Relaxed structures from a DFT study of gaseous SiCl(OH)2; name: chlorodihydroxosilicon

They can include metastable forms and fragments. An ion may have rearranged or come apart. Learned potentials proposed many of the starting structures.

The neutral form of SiCl(OH)2 (1 Cl, 2 H, 2 O and 1 Si atoms, doublet), relaxed in ωB97X-D3(BJ):
6
pbc="F F F"
Si -0.404 0.207 -0.118
Cl 0.846 1.847 -0.359
O -0.295 -0.384 1.404
H -0.449 0.227 2.128
O 0.089 -1.037 -1.06
H 0.213 -0.86 -1.995

The cation of SiCl(OH)2 (1 Cl, 2 H, 2 O and 1 Si atoms, charge +1, singlet), relaxed in ωB97X-D3(BJ):
6
pbc="F F F"
Si 0.264 -0.168 0.106
Cl 2.083 -0.79 0.372
O -0.868 -0.885 0.914
H -1.815 -0.692 0.894
O -0.122 1.002 -0.863
H 0.458 1.534 -1.422

The anion of SiCl(OH)2 (1 Cl, 2 H, 2 O and 1 Si atoms, charge -1, singlet), relaxed in ωB97X-D3(BJ):
6
pbc="F F F"
Si -0.993 0.305 -0.254
Cl 0.803 1.804 -0.213
O -0.592 -0.303 1.302
H 0.303 -0.061 1.559
O -0.223 -0.798 -1.309
H 0.702 -0.947 -1.085
